Relaxed point defects in BiSbSO2 (P21/m)

Each is one defect in a periodic cell, named by the atoms that it adds and removes. Nearby atoms may have rearranged, and its site needn't be the most stable one. Unless it was free, the lattice is the bulk crystal's, which may come from another functional.

One O vacancy (Bi10O19S10Sb10, charge +2), loosely relaxed in r2SCAN+rVV10:
49
Lattice="-3.4637 -8.1075 4.5675 -4.0751 -4.0537 -8.747 11.0024 0 -0.3879" pbc="T T T"
Sb 0.727 -5.053 -7.78
S 3.8 -5.048 -6.24
Sb -1.819 -3.044 -5.719
Sb -1.358 -7.1 -5.524
Bi 5.493 -7.121 -5.148
Bi 5.458 -3.049 -5.035
O -1.585 -5.022 -4.899
O -1.437 -9.121 -4.816
O 0.437 -11.161 -4.55
O 0.375 -7.116 -4.545
O 6.494 -5.112 -4.461
O 8.237 -3.04 -4.33
O -4.443 -9.169 -4.154
Bi 1.382 -9.095 -4.009
O -2.549 -11.149 -3.902
O -2.59 -7.1 -3.919
Bi 1.588 -5.217 -3.94
Sb -2.714 -9.149 -3.219
Sb -2.743 -5.089 -3.217
S 3.219 -3.057 -2.952
S 3.189 -7.024 -2.94
S 3.493 -11.133 -2.739
S 0.319 -9.169 -1.667
S 0.283 -5.025 -1.724
S 0.298 -1.016 -1.725
Sb 6.196 -7.089 -1.339
Sb 6.169 -3.018 -1.344
O 6.092 -5.054 -0.649
Bi 2.048 -3.044 -0.614
O 6.063 -1.015 -0.639
Bi 1.982 -7.072 -0.542
O 7.912 -2.99 -0.384
O -5.034 -9.176 -0.322
O -3.081 -7.099 -0.014
O 3.093 -5.082 0.012
O 3.07 -0.975 0.048
O 3.041 -9.055 0.071
O 4.916 -3.036 0.247
Bi 9.017 -1.112 0.191
O 4.976 -7.092 0.271
Bi -1.924 -8.939 0.581
Bi -2.029 -4.997 0.558
Sb 4.819 -5.06 0.95
Sb 4.795 -9.102 0.957
S -0.281 -7.166 1.578
S -0.238 -3.083 1.667
S 7.809 -5.074 2.479
Sb 2.789 -7.107 3.256
Bi -1.494 -7.097 3.942

One O vacancy (Bi10O19S10Sb10), loosely relaxed in r2SCAN+rVV10:
49
Lattice="-3.4637 -8.1075 4.5675 -4.0751 -4.0537 -8.747 11.0024 0 -0.3879" pbc="T T T"
Sb 0.689 -5.081 -7.822
S -4.346 -7.033 -7.057
S 3.684 -5.076 -6.253
S 3.731 -9.078 -6.21
Sb -1.371 -7.096 -5.546
Sb -0.988 -3.083 -5.363
Bi 5.426 -3.029 -5.177
Bi 5.441 -7.08 -5.146
O -1.593 -5.112 -4.917
O -1.484 -9.135 -4.833
O 0.336 -11.161 -4.585
Bi -5.549 -11.139 -4.625
O 0.371 -7.044 -4.624
O 6.516 -4.998 -4.548
O -4.471 -9.113 -4.216
O -2.644 -11.158 -3.953
Bi 1.412 -9.117 -4.009
Bi 1.471 -5.059 -4.029
O -2.62 -7.114 -3.931
O -2.404 -3.054 -3.862
Sb -2.746 -5.062 -3.257
Sb -2.761 -9.126 -3.248
S 3.143 -11.152 -2.934
S 3.191 -7.166 -2.932
S 3.151 -3.021 -2.915
S 0.223 -9.086 -1.688
S 0.273 -5.119 -1.713
S 0.241 -1.012 -1.639
Sb 6.242 -7.121 -1.301
Sb 6.178 -3.058 -1.347
O 6.032 -5.085 -0.665
O 6.012 -1.025 -0.681
Bi 2.009 -7.128 -0.616
Bi 1.963 -3.066 -0.599
O 7.894 -3.056 -0.4
O -4.797 -9.106 -0.159
O 3.139 -9.187 -0.051
O -3.039 -7.024 0.03
O 3.075 -5.088 -0.036
O 3.049 -1.044 -0.021
Bi 8.976 -0.976 0.185
O 4.952 -7.121 0.266
O 4.94 -3.055 0.264
Bi -1.985 -4.987 0.62
Bi -1.941 -8.961 0.689
Sb 4.777 -5.088 0.932
Sb 4.835 -9.167 0.954
S -0.302 -7.125 1.721
Sb 2.701 -7.105 3.205

One O vacancy (Bi10O19S10Sb10, charge +1, atomic moments summing to 0.5 μB), loosely relaxed in r2SCAN+rVV10:
49
Lattice="-3.4637 -8.1075 4.5675 -4.0751 -4.0537 -8.747 11.0024 0 -0.3879" pbc="T T T"
Sb 0.713 -5.075 -7.804
S -4.32 -7.098 -7.064
S 3.735 -9.099 -6.244
S 3.751 -5.074 -6.236
Sb -1.348 -7.107 -5.525
Sb -1.295 -3.037 -5.475
Bi 5.485 -7.097 -5.14
Bi 5.461 -3.041 -5.132
O -1.524 -5.081 -4.857
O -1.48 -9.132 -4.838
Bi -5.588 -11.146 -4.715
O 0.374 -11.171 -4.561
O 0.38 -7.121 -4.569
O 6.532 -5.056 -4.53
O 8.44 -3.038 -4.286
O -4.466 -9.157 -4.16
Bi 1.442 -9.183 -3.992
Bi 1.535 -5.239 -3.966
O -2.592 -11.156 -3.92
O -2.605 -7.11 -3.923
Sb -2.731 -9.141 -3.232
Sb -2.736 -5.084 -3.228
S 3.251 -11.143 -2.88
S 3.167 -7.04 -2.942
S 3.174 -3.043 -2.946
S 0.272 -9.131 -1.679
S 0.266 -5.076 -1.717
S 0.249 -1.01 -1.705
Sb 6.181 -3.032 -1.354
Sb 6.206 -7.079 -1.328
O 6.05 -5.06 -0.66
O 6.017 -1.018 -0.679
Bi 1.969 -7.094 -0.57
Bi 2.009 -3.047 -0.627
O 7.902 -3.017 -0.392
O -4.933 -9.11 -0.246
O 3.089 -9.105 -0.017
O -3.068 -7.053 -0.009
O 3.063 -5.075 0.002
O 3.045 -1.002 0.041
O 4.916 -3.042 0.237
Bi 9.035 -1.018 0.206
O 4.946 -7.086 0.264
Bi -1.943 -8.943 0.616
Bi -2.013 -4.972 0.579
Sb 4.787 -5.058 0.94
Sb 4.798 -9.107 0.954
S -0.299 -7.159 1.646
Sb 2.735 -7.11 3.229

One O vacancy (Bi10O19S10Sb10, charge +2), relaxed in HSE06:
49
Lattice="-3.4637 -8.1075 4.5675 -4.0751 -4.0537 -8.747 11.0024 0 -0.3879" pbc="T T T"
Sb 0.721 -5.051 -7.807
S 3.826 -5.038 -6.235
Sb -1.837 -3.045 -5.708
Sb -1.351 -7.102 -5.494
Bi 5.488 -7.127 -5.166
Bi 5.462 -3.054 -5.059
O -1.602 -5.022 -4.905
O -1.444 -9.121 -4.811
O 0.442 -11.157 -4.529
O 0.363 -7.124 -4.517
O 6.498 -5.117 -4.492
O 8.248 -3.041 -4.327
O -4.436 -9.173 -4.181
Bi 1.374 -9.086 -3.983
O -2.532 -11.149 -3.903
O -2.586 -7.106 -3.919
Bi 1.587 -5.223 -3.915
Sb -2.759 -5.098 -3.251
Sb -2.729 -9.155 -3.243
S 3.185 -3.064 -2.97
S 3.169 -7.027 -2.927
S 3.494 -11.141 -2.711
S 0.344 -9.179 -1.666
S 0.301 -5.019 -1.719
S 0.314 -1.01 -1.721
Sb 6.206 -7.089 -1.31
Sb 6.183 -3.015 -1.316
Bi 2.053 -3.043 -0.655
Bi 1.975 -7.069 -0.561
O 6.089 -5.052 -0.643
O 6.061 -1.015 -0.639
O 7.911 -2.988 -0.362
O -5.054 -9.177 -0.33
O 3.046 -9.043 0.041
O -3.087 -7.101 0.006
O 3.103 -5.083 -0.018
O 3.082 -0.973 0.023
O 4.928 -3.034 0.245
Bi 9.017 -1.125 0.224
O 4.99 -7.087 0.279
Bi -1.923 -8.921 0.602
Bi -2.027 -4.993 0.586
Sb 4.779 -9.095 0.924
Sb 4.808 -5.056 0.923
S -0.291 -7.149 1.581
S -0.266 -3.093 1.658
S 7.826 -5.075 2.481
Sb 2.809 -7.107 3.284
Bi -1.496 -7.103 3.925

One O vacancy (Bi10O19S10Sb10, charge +1, atomic moments summing to 0.5 μB), relaxed in HSE06:
49
Lattice="-3.4637 -8.1075 4.5675 -4.0751 -4.0537 -8.747 11.0024 0 -0.3879" pbc="T T T"
Sb 0.696 -5.074 -7.832
S 3.753 -9.094 -6.241
S 3.762 -5.072 -6.233
Sb -1.333 -7.107 -5.493
Sb -1.252 -3.038 -5.416
Bi 5.478 -7.094 -5.17
Bi 5.457 -3.045 -5.166
O -1.521 -5.079 -4.851
O -1.49 -9.133 -4.835
Bi -5.587 -11.146 -4.734
O 6.542 -5.057 -4.569
O 0.369 -11.171 -4.546
O 0.374 -7.127 -4.539
O 8.45 -3.038 -4.284
O -4.46 -9.156 -4.191
Bi 1.441 -9.2 -3.968
O -2.583 -11.157 -3.918
O -2.598 -7.112 -3.925
Bi 1.536 -5.254 -3.937
Sb -2.749 -9.141 -3.26
Sb -2.752 -5.087 -3.26
S 3.14 -3.043 -2.959
S 3.209 -11.148 -2.896
S 3.158 -7.054 -2.931
S 0.287 -9.133 -1.679
S 0.278 -5.083 -1.708
S 0.264 -0.999 -1.701
Sb 6.221 -7.079 -1.295
Sb 6.19 -3.032 -1.327
O 6.044 -5.059 -0.655
Bi 2.008 -3.048 -0.667
O 6.015 -1.019 -0.671
Bi 1.964 -7.097 -0.594
O 7.895 -3.022 -0.371
O -4.937 -9.11 -0.241
O 3.096 -9.102 -0.053
O -3.07 -7.049 0.018
O 3.07 -5.077 -0.032
O 3.051 -1 0.011
O 4.924 -3.04 0.237
Bi 9.035 -1.016 0.235
O 4.959 -7.084 0.269
Bi -1.938 -8.923 0.646
Bi -2.015 -4.958 0.606
Sb 4.781 -9.105 0.921
Sb 4.772 -5.058 0.911
S -0.304 -7.145 1.656
S -0.266 -3.041 1.677
Sb 2.742 -7.111 3.257

One O vacancy (Bi10O19S10Sb10), loosely relaxed in HSE06:
49
Lattice="-3.4637 -8.1075 4.5675 -4.0751 -4.0537 -8.747 11.0024 0 -0.3879" pbc="T T T"
Bi 4.906 -5.021 -8.53
Sb 0.68 -5.081 -7.843
S -4.358 -7.048 -7.063
S 3.755 -9.08 -6.209
S 3.703 -5.074 -6.248
Sb -1.361 -7.1 -5.514
Sb -0.971 -3.097 -5.327
Bi 5.436 -7.082 -5.178
Bi 5.434 -3.034 -5.198
O -1.603 -5.117 -4.92
O -1.494 -9.138 -4.825
Bi -5.552 -11.142 -4.656
O 0.34 -11.16 -4.555
O 0.357 -7.039 -4.588
O 6.522 -5 -4.571
O -4.47 -9.12 -4.232
Bi 1.42 -9.099 -3.981
Bi 1.45 -5.038 -4.013
O -2.631 -11.161 -3.947
O -2.618 -7.121 -3.933
O -2.396 -3.06 -3.862
Sb -2.777 -9.13 -3.27
Sb -2.758 -5.066 -3.288
S 3.123 -11.148 -2.943
S 3.176 -7.175 -2.946
S 3.113 -3.016 -2.934
S 0.248 -9.087 -1.685
S 0.294 -5.11 -1.714
S 0.258 -1.003 -1.637
Sb 6.25 -7.127 -1.271
Sb 6.189 -3.058 -1.316
Bi 2.016 -7.125 -0.657
O 6.02 -5.086 -0.669
O 6.01 -1.026 -0.67
Bi 1.962 -3.06 -0.636
O 7.891 -3.063 -0.382
O -4.8 -9.113 -0.154
O 3.149 -9.191 -0.071
O 3.08 -5.082 -0.068
O 3.055 -1.041 -0.036
O -3.047 -7.021 0.054
O 4.958 -7.122 0.267
O 4.944 -3.054 0.264
Bi -1.989 -4.973 0.64
Bi -1.952 -8.947 0.708
Sb 4.829 -9.173 0.924
Sb 4.763 -5.089 0.9
S -0.313 -7.124 1.724
Sb 2.721 -7.106 3.246
